Relaxed structures from a DFT study of a vacancy of N in BN (P63/mmc); at the measured lattice

They can include metastable forms, forms that only their symmetry keeps from distorting, and reference structures, such as a clean host or a free molecule. Many lattices were held, and may come from another functional. Learned potentials proposed many of the starting structures, and made any amorphous part.

A supercell with the defect (84 B and 83 N atoms, charge +1), relaxed in r2SCAN:
167
Lattice="-8.764 6.5056 -6.661 -8.764 6.5056 6.661 8.764 6.5056 -6.661" pbc="T T T"
B -1.233 12.322 -11.654
N -1.212 13.737 -11.654
N -0.012 10.102 -8.35
N -1.264 12.27 -8.351
B -6.273 9.38 -8.323
B -3.77 9.378 -8.33
B -1.265 9.378 -8.338
B 1.241 9.378 -8.338
B 3.745 9.378 -8.331
N -5.021 10.102 -8.328
N -2.516 10.102 -8.341
N 2.492 10.102 -8.342
B -5.021 11.547 -8.329
B -2.517 11.547 -8.338
B -0.012 11.547 -8.344
N -6.272 12.271 -8.325
N -3.768 12.27 -8.335
B -6.272 13.715 -8.323
B -3.768 13.716 -8.33
B -1.264 13.717 -8.338
N -5.02 14.439 -8.324
N -2.516 14.439 -8.335
B -5.019 15.884 -8.321
N -6.272 16.608 -8.309
N -6.287 5.091 -4.995
N -3.757 5.098 -4.996
N -1.241 5.098 -4.998
N 1.273 5.098 -4.998
N 3.788 5.098 -4.996
N 6.317 5.091 -4.994
B -7.501 5.816 -4.994
B -5.002 5.823 -4.995
B -2.494 5.821 -4.997
B 0.016 5.821 -4.998
B 2.525 5.821 -4.997
B 5.033 5.823 -4.995
N -7.521 7.231 -4.993
N -5.004 7.259 -4.995
N -2.494 7.265 -4.997
N 0.016 7.266 -4.998
N 2.526 7.265 -4.998
N 5.035 7.259 -4.996
B -8.748 7.992 -4.993
B -6.246 7.978 -4.994
B -3.742 7.989 -4.996
B -1.237 7.989 -4.998
B 1.269 7.989 -4.999
B 3.773 7.989 -4.997
B 6.278 7.978 -4.995
N -8.748 9.424 -4.994
N -6.253 9.42 -4.994
N -3.746 9.431 -4.996
N -1.238 9.434 -4.998
N 1.27 9.434 -4.999
N 3.778 9.431 -4.998
B -10 10.154 -4.996
B -7.497 10.154 -4.995
B -4.997 10.153 -4.995
B -2.49 10.156 -4.997
B 0.015 10.157 -4.998
B 2.522 10.157 -4.999
N -9.998 11.599 -4.997
N -7.499 11.599 -4.996
N -5 11.6 -4.995
N -2.492 11.602 -4.997
N 0.016 11.603 -4.998
B -8.748 12.321 -4.996
B -6.249 12.326 -4.996
B -3.745 12.324 -4.996
B -1.238 12.326 -4.997
N -8.748 13.777 -4.997
N -6.255 13.779 -4.996
N -3.747 13.772 -4.996
N -1.239 13.772 -4.997
B -9.992 14.496 -4.997
B -7.504 14.496 -4.996
B -4.996 14.492 -4.996
B -2.491 14.494 -4.997
N -5.002 15.943 -4.996
N -9.983 15.973 -4.996
N -7.513 15.973 -4.996
B -8.748 16.662 -4.995
B -6.24 16.658 -4.996
B -2.516 2.874 -1.662
B -0.012 2.875 -1.659
N -3.768 3.596 -1.668
N -1.264 3.597 -1.66
N 1.239 3.597 -1.66
B -6.271 5.041 -1.678
B -3.768 5.041 -1.669
B -1.264 5.042 -1.664
B 1.24 5.042 -1.663
N -7.525 5.765 -1.691
N -5.021 5.765 -1.675
N -2.516 5.765 -1.665
N -0.012 5.765 -1.661
B -7.524 7.211 -1.678
B -5.02 7.21 -1.67
B -2.517 7.21 -1.663
B -0.012 7.21 -1.66
N -8.776 7.934 -1.682
N -6.273 7.933 -1.676
N -3.769 7.933 -1.664
N -1.264 7.934 -1.656
N 1.24 7.934 -1.655
B -11.28 9.38 -1.668
B -8.776 9.381 -1.672
B -6.273 9.38 -1.668
B -3.77 9.378 -1.661
B -1.265 9.378 -1.653
B 1.241 9.378 -1.652
N -12.532 10.102 -1.662
N -10.028 10.102 -1.671
N -7.524 10.102 -1.671
N -5.021 10.102 -1.663
B -15.035 11.547 -1.651
B -12.532 11.547 -1.662
B -10.028 11.548 -1.667
B -7.524 11.548 -1.668
B -5.021 11.547 -1.662
B -2.517 11.547 -1.652
N -13.785 12.27 -1.654
N -11.28 12.271 -1.666
N -8.776 12.271 -1.67
N -6.272 12.271 -1.666
N -3.768 12.27 -1.655
B -13.784 13.716 -1.66
B -11.281 13.715 -1.668
B -8.776 13.715 -1.671
B -6.272 13.715 -1.668
B -3.768 13.716 -1.66
B -1.264 13.717 -1.652
N -15.037 14.439 -1.655
N -12.533 14.439 -1.666
N -10.028 14.439 -1.675
N -7.524 14.439 -1.675
N -5.02 14.439 -1.666
N -2.516 14.439 -1.655
N -2.516 10.102 -1.649
N -0.012 10.102 -1.64
B -0.013 11.547 -1.646
N -1.264 12.27 -1.638
N -2.48 2.914 1.665
B -3.735 3.648 1.664
N -6.24 5.097 1.662
N -3.733 5.095 1.663
B -7.494 5.821 1.663
B -4.988 5.818 1.663
B -2.484 5.82 1.664
N -7.494 7.267 1.663
N -4.985 7.266 1.663
N -2.478 7.274 1.664
B -8.748 7.99 1.663
B -6.241 7.989 1.663
B -3.737 7.987 1.664
N -11.258 9.436 1.664
N -8.748 9.436 1.663
N -6.238 9.436 1.663
N -3.73 9.437 1.665
B -12.507 10.158 1.665
B -10.002 10.159 1.664
B -7.495 10.159 1.663
B -4.99 10.158 1.664
B -2.492 10.152 1.666
N -7.525 5.765 5.024
B -7.524 7.212 5.01
N -8.776 7.934 5.014

A supercell with the defect (172 B and 171 N atoms, charge +1), relaxed in r2SCAN:
343
Lattice="7.512 -4.3371 13.322 8.764 2.1685 -13.322 -6.26 15.1797 0" pbc="T T T"
N 7.518 2.905 -11.657
B 8.77 3.628 -11.657
B 7.519 5.798 -11.657
B 6.271 7.971 -11.658
N 6.277 9.427 -11.657
B 5.018 10.136 -11.657
N 5.026 11.587 -11.657
B 3.766 12.306 -11.657
N 3.78 13.751 -11.657
B 2.516 14.473 -11.658
N 2.514 15.916 -11.657
B 11.264 0.719 -8.327
N 7.509 1.443 -8.327
N 10.014 1.442 -8.328
B 5.005 2.888 -8.325
B 7.51 2.889 -8.325
B 10.014 2.889 -8.325
N 6.257 3.61 -8.327
N 8.762 3.611 -8.327
B 6.257 5.056 -8.325
B 8.761 5.056 -8.325
N 5.004 5.778 -8.327
N 7.509 5.779 -8.328
B 5.004 7.224 -8.325
B 7.509 7.223 -8.326
N 3.753 7.947 -8.327
N 6.257 7.947 -8.328
B 3.751 9.392 -8.325
B 6.256 9.391 -8.326
N 2.501 10.116 -8.327
N 5.004 10.115 -8.329
N 7.509 10.115 -8.333
B 2.5 11.562 -8.326
B 5.002 11.56 -8.327
N 1.249 12.286 -8.327
N 3.753 12.285 -8.329
N 6.256 12.283 -8.336
B 1.249 13.731 -8.325
B 3.751 13.73 -8.326
N 2.501 14.454 -8.328
N 5.005 14.453 -8.333
B -0.002 15.9 -8.325
B 2.501 15.9 -8.325
N 6.261 0.725 -4.995
N 8.765 0.726 -4.995
N 11.27 0.727 -4.996
B 5.009 1.448 -4.996
B 7.512 1.448 -4.996
B 10.017 1.449 -4.996
B 12.522 1.451 -4.995
N 2.505 2.895 -4.996
N 5.009 2.894 -4.996
N 7.512 2.894 -4.996
N 10.017 2.894 -4.996
B 3.757 3.617 -4.996
B 6.26 3.617 -4.996
B 8.764 3.617 -4.996
B 11.269 3.617 -4.996
N 3.757 5.063 -4.996
N 6.261 5.063 -4.996
N 8.764 5.062 -4.996
B 2.506 5.787 -4.996
B 5.009 5.786 -4.996
B 7.513 5.785 -4.996
B 10.016 5.785 -4.996
N 2.506 7.233 -4.996
N 5.01 7.232 -4.995
N 7.513 7.231 -4.995
N 10.016 7.231 -4.995
B 1.255 7.956 -4.997
B 3.758 7.956 -4.996
B 6.262 7.955 -4.995
B 8.765 7.954 -4.995
N 1.255 9.401 -4.996
N 3.759 9.402 -4.996
N 6.263 9.401 -4.996
N 8.766 9.4 -4.997
B 0.002 10.124 -4.997
B 2.507 10.124 -4.997
B 5.011 10.125 -4.996
B 7.515 10.124 -4.997
N 0.002 11.569 -4.995
N 2.507 11.57 -4.996
N 5.011 11.571 -4.996
N 7.515 11.57 -4.997
B -1.25 12.291 -4.996
B 1.254 12.292 -4.997
B 3.759 12.294 -4.996
B 6.263 12.294 -4.996
N -1.251 13.736 -4.995
N 1.254 13.738 -4.995
N 3.759 13.739 -4.995
N 6.263 13.74 -4.997
B 0.001 14.46 -4.996
B 2.506 14.461 -4.995
B 5.011 14.462 -4.995
N -2.503 15.905 -4.996
B 15.021 -1.448 -1.667
N 8.76 -0.728 -1.659
N 11.264 -0.727 -1.664
N 13.769 -0.726 -1.665
B 1.249 0.721 -1.667
B 3.753 0.719 -1.666
B 6.257 0.719 -1.664
B 8.761 0.719 -1.665
B 11.265 0.719 -1.667
B 13.769 0.72 -1.666
N 2.502 1.442 -1.664
N 5.006 1.441 -1.662
N 7.509 1.44 -1.662
N 10.012 1.441 -1.664
N 12.516 1.442 -1.664
B 2.502 2.888 -1.667
B 5.006 2.888 -1.666
B 7.509 2.887 -1.666
B 10.012 2.887 -1.666
B 12.515 2.887 -1.666
N 1.25 3.611 -1.664
N 3.755 3.611 -1.664
N 6.258 3.61 -1.664
N 8.76 3.61 -1.664
N 11.264 3.61 -1.665
B 1.25 5.056 -1.666
B 3.755 5.056 -1.666
B 6.258 5.056 -1.666
B 8.761 5.056 -1.666
B 11.264 5.055 -1.667
N -0.003 5.778 -1.663
N 2.502 5.779 -1.664
N 5.006 5.779 -1.664
N 7.51 5.779 -1.664
N 10.013 5.779 -1.664
B -0.003 7.223 -1.665
B 2.503 7.223 -1.665
B 5.007 7.225 -1.666
B 7.51 7.225 -1.666
B 10.012 7.224 -1.666
N -1.255 7.946 -1.659
N 1.249 7.946 -1.659
N 3.754 7.947 -1.662
N 6.258 7.948 -1.664
N 8.761 7.948 -1.664
N 11.264 7.947 -1.662
B -1.257 9.39 -1.661
B 1.25 9.39 -1.661
B 3.755 9.392 -1.664
B 6.258 9.394 -1.666
B 8.761 9.394 -1.667
N -2.508 10.115 -1.655
N 2.501 10.115 -1.654
N 5.005 10.116 -1.662
N 7.509 10.117 -1.665
N 10.013 10.117 -1.665
B -2.51 11.56 -1.661
B -0.004 11.559 -1.658
B 2.502 11.56 -1.66
B 5.006 11.561 -1.665
B 7.509 11.563 -1.667
N -3.759 12.284 -1.659
N 3.752 12.283 -1.659
N 6.257 12.285 -1.664
N 8.761 12.286 -1.665
B -3.76 13.73 -1.665
B -1.256 13.73 -1.661
B 1.249 13.729 -1.66
B 3.753 13.729 -1.665
B 6.257 13.731 -1.667
N -2.506 14.452 -1.659
N -0.003 14.451 -1.654
N -0.004 10.114 -1.65
N -1.256 12.282 -1.649
N 1.248 12.282 -1.648
N 10.014 -1.434 1.666
N 12.523 -1.431 1.665
B 3.763 -0.715 1.666
B 6.268 -0.698 1.667
B 8.772 -0.714 1.666
B 11.276 -0.706 1.665
B 13.778 -0.708 1.665
N 1.26 0.734 1.665
N 3.768 0.725 1.665
N 6.266 0.731 1.666
N 8.765 0.727 1.666
N 11.274 0.737 1.665
N 13.778 0.738 1.665
B 2.51 1.456 1.665
B 5.012 1.461 1.666
B 7.52 1.462 1.666
B 10.023 1.458 1.665
B 12.529 1.463 1.665
N 0.006 2.905 1.665
N 2.51 2.902 1.665
N 5.012 2.903 1.665
N 7.518 2.903 1.665
N 10.023 2.904 1.665
N 12.53 2.911 1.664
B 1.257 3.627 1.665
B 3.759 3.63 1.665
B 6.265 3.628 1.665
B 8.772 3.629 1.665
B 11.276 3.629 1.665
N -1.244 5.079 1.665
N 1.256 5.078 1.665
N 3.757 5.078 1.665
N 6.264 5.074 1.665
N 8.773 5.075 1.665
N 11.28 5.078 1.665
B 0.006 5.798 1.665
B 2.506 5.801 1.665
B 5.011 5.797 1.665
B 7.518 5.797 1.665
B 10.025 5.799 1.665
N 5.01 7.246 1.665
N 7.519 7.244 1.665
N 10.029 7.246 1.665
N 0.007 7.257 1.665
N 2.501 7.257 1.665
B -1.236 7.974 1.666
B 1.251 7.974 1.665
B 3.761 7.967 1.665
B 6.266 7.967 1.665
B 8.772 7.967 1.664
N 3.755 9.418 1.665
N 6.264 9.414 1.665
N 8.776 9.412 1.664
N -1.226 9.452 1.666
N 1.244 9.452 1.665
B -2.5 10.135 1.666
B 0.009 10.142 1.666
B 2.518 10.134 1.665
B 5.015 10.137 1.664
B 7.52 10.135 1.664
N -2.454 11.579 1.666
N 2.472 11.579 1.666
N 5 11.582 1.665
N 7.515 11.58 1.665
B -3.74 12.309 1.666
B -1.24 12.305 1.667
B 1.259 12.306 1.667
B 3.756 12.31 1.666
B 6.263 12.304 1.665
B 8.769 12.303 1.665
N -3.739 13.744 1.666
N -1.22 13.719 1.667
N 1.236 13.72 1.667
B -5.002 14.471 1.665
N 12.517 -2.895 4.995
B 7.509 -1.45 4.991
B 10.013 -1.45 4.995
B 5.004 -1.449 4.992
N 3.753 -0.727 4.989
N 6.257 -0.728 4.985
N 8.76 -0.728 4.988
N 11.264 -0.728 4.994
B 3.753 0.72 4.996
B 6.257 0.719 4.994
B 8.761 0.719 4.996
B 11.264 0.718 4.997
N 2.502 1.442 4.994
N 5.006 1.441 4.992
N 7.509 1.441 4.992
N 10.012 1.441 4.995
B 2.502 2.888 4.997
B 5.006 2.888 4.997
B 7.51 2.888 4.997
B 10.013 2.887 4.997
N 1.25 3.611 4.994
N 3.754 3.611 4.995
N 6.258 3.61 4.995
N 8.761 3.61 4.995
B 1.25 5.056 4.996
B 3.755 5.056 4.997
B 6.258 5.057 4.997
B 8.761 5.056 4.997
N -0.003 5.778 4.992
N 2.502 5.779 4.994
N 5.006 5.779 4.995
N 7.51 5.78 4.995
B -0.003 7.222 4.995
B 2.502 7.223 4.996
B 5.007 7.224 4.997
B 7.51 7.225 4.997
N 1.249 7.946 4.989
N 3.754 7.947 4.994
N 6.258 7.948 4.995
B -1.257 9.39 4.992
B 1.249 9.39 4.992
B 3.755 9.392 4.996
B 6.258 9.393 4.997
N -0.004 10.114 4.98
N 2.501 10.115 4.986
N 5.005 10.116 4.994
N 7.509 10.117 4.995
B -2.51 11.56 4.992
B -0.004 11.56 4.99
B 2.502 11.56 4.992
B 5.006 11.561 4.997
N -1.256 12.283 4.98
N 1.248 12.282 4.979
N 3.752 12.283 4.989
B 7.515 -2.887 8.326
B 10.017 -2.888 8.326
N 5.01 -1.44 8.325
N 7.514 -1.441 8.325
B 6.262 -0.718 8.326
B 8.766 -0.718 8.326
N 3.757 0.727 8.326
N 6.262 0.728 8.326
N 8.766 0.727 8.326
B 5.01 1.45 8.326
B 7.514 1.451 8.326
N 2.504 2.894 8.326
N 5.009 2.895 8.326
N 7.514 2.896 8.326
B 3.757 3.617 8.326
B 6.262 3.618 8.326
N 3.756 5.062 8.327
N 6.262 5.064 8.327
B 2.504 5.785 8.326
B 5.008 5.785 8.326
N 2.505 7.231 8.326
N 5.009 7.231 8.327
B 1.254 7.954 8.326
B 3.757 7.954 8.326
N 1.254 9.4 8.325
N 3.757 9.399 8.327
B 0.003 10.124 8.326
B 2.505 10.123 8.327
B 5.009 10.122 8.327
N 0.003 11.57 8.324
N 2.506 11.569 8.326
B -1.249 12.294 8.326
N 7.51 -2.894 11.657
B 7.51 -1.448 11.656
N 6.257 -0.726 11.658
B 6.256 0.718 11.656
N 5.004 1.441 11.658
B 5.004 2.886 11.656
N 3.752 3.61 11.659
B 3.75 5.054 11.657
B 2.499 7.224 11.656
B 1.249 9.395 11.655
N 2.502 10.117 11.658
